Relaxed surfaces of CaB2C2 (I4/mcm)

Miller indices refer to the conventional cell with roughly a = 5.3 Å, c = 7.4 Å. A slab's termination, or an adsorbate's site, needn't be the most stable one. Unless it was free, the lattice is the bulk crystal's, which may come from another functional.

A (101) slab (20 B, 20 C and 10 Ca atoms), relaxed in r2SCAN+rVV10 with the first 20 atoms held:
50
Lattice="5.2131 0 0 2.5099 4.5692 0 0 0 35.236" pbc="T T F"
B 1.545 1.768 13.93
C 2.408 0.44 14.021
Ca 4.152 2.456 14.408
C 6.758 3.013 14.795
B 6.01 4.409 14.886
B 2.293 3.587 16.07
C 4.248 0.414 16.161
Ca 1.642 0.971 16.548
C 3.385 2.988 16.935
B 4.248 1.66 17.026
B 4.248 3.367 18.21
C 5.112 2.039 18.301
Ca 6.855 4.056 18.688
C 1.738 0.044 19.075
B 0.99 1.44 19.166
B 2.487 0.618 20.35
C 1.738 2.013 20.442
Ca 4.345 2.571 20.828
C 3.578 0.018 21.215
B 6.952 3.259 21.306
C 1.444 1.771 7.587
B 2.204 0.614 7.657
Ca 4.115 2.34 7.843
B 6.633 3.079 8.33
C 5.711 4.333 8.286
B 4.095 0.177 9.577
C 2.281 3.454 9.636
Ca 1.479 0.899 10.121
C 4.089 1.437 10.433
B 3.352 2.842 10.518
B 4.815 2 11.745
C 4.069 3.398 11.837
Ca 6.675 3.947 12.235
C 5.896 1.395 12.636
B 1.552 0.066 12.725
B 4.435 0.392 22.511
C 2.601 3.632 22.6
Ca 1.822 1.08 23.001
C 4.428 1.629 23.399
B 3.682 3.027 23.491
B 5.145 2.185 24.718
C 4.408 3.59 24.803
Ca 7.017 4.128 25.115
C 1.003 1.572 25.6
B 1.892 0.281 25.659
C 2.786 0.694 26.95
B 1.864 1.948 26.906
Ca 4.381 2.687 27.393
C 1.839 3.256 27.649
B 6.293 4.413 27.579
